Relaxed crystal structures

NH2Cl3 (P21/m), relaxed in r2SCAN+D4:
{"group": "P2_1/m", "cell": {"a": 7.176, "b": 5.425, "c": 5.402, "beta": 87.82}, "sites": [["N", "2e", 0.7412, 0.25, 0.2534], ["Cl", "2e", -0.0125, 0.25, 0.2013], ["Cl", "2e", 0.3418, 0.25, -0.0142], ["Cl", "2e", 0.6539, 0.25, 0.5583], ["H", "4f", 0.6937, 0.4132, 0.1693]]}

NH2Cl3 (P21/m), relaxed in r2SCAN+D4:
{"group": "P2_1/m", "cell": {"a": 8.83, "b": 5.42, "c": 5.404, "beta": 54.35}, "sites": [["N", "2e", 0.2587, 0.25, -0.0055], ["Cl", "2e", 0.3451, 0.25, 0.2128], ["Cl", "2e", 0.6586, 0.25, 0.3282], ["Cl", "2e", 1.0127, 0.25, 0.1882], ["H", "4f", 0.3062, 0.4133, 0.8629]]}

NHCl4 (Cm), relaxed in r2SCAN+D4:
{"group": "Cm", "cell": {"a": 7.077, "b": 8.734, "c": 4.149, "beta": 91.06}, "sites": [["N", "2a", 0, 0, 0], ["Cl", "2a", 0.7007, 0, 0.2161], ["Cl", "2a", 0.4309, 0, 0.4195], ["H", "2a", 0.106, 0, 0.1723], ["Cl", "4b", 1.0358, 0.1661, 0.7806]]}

NHCl4 (P-1), relaxed in r2SCAN+D4:
{"group": "P-1", "cell": {"a": 3.994, "b": 7.536, "c": 8.283, "alpha": 86.67, "beta": 80.62, "gamma": 91.51}, "sites": [["N", "2i", 0.779, 0.7575, 0.2802], ["Cl", "2i", 0.0982, 1.0053, 0.2026], ["Cl", "2i", 0.3868, 0.2445, 0.1176], ["H", "2i", 0.5875, 0.7648, 0.2113], ["Cl", "2i", -0.0113, 0.5632, 0.2283], ["Cl", "2i", 0.5891, 0.7495, 0.4832]]}

NHCl4 (P-1), relaxed in HSE06+D3:
{"group": "P-1", "cell": {"a": 4.051, "b": 7.734, "c": 8.487, "alpha": 86.38, "beta": 78.92, "gamma": 91.96}, "sites": [["N", "2i", 0.7718, 0.7621, 0.2801], ["Cl", "2i", 0.1186, 0.0254, 0.1961], ["Cl", "2i", 0.3981, 0.2483, 0.1161], ["H", "2i", 0.5852, 0.7651, 0.2144], ["Cl", "2i", 0.9759, 0.5746, 0.2323], ["Cl", "2i", 0.5703, 0.7522, 0.4778]]}

NCl3 (Cmc21), relaxed in HSE06+D3:
{"group": "Cmc2_1", "cell": {"a": 9.857, "b": 5.453, "c": 7.397}, "sites": [["N", "4a", 0, 0.2294, 0], ["Cl", "4a", 0, 0.0543, 0.1974], ["Cl", "8b", 0.143, 0.416, 0.0003]]}
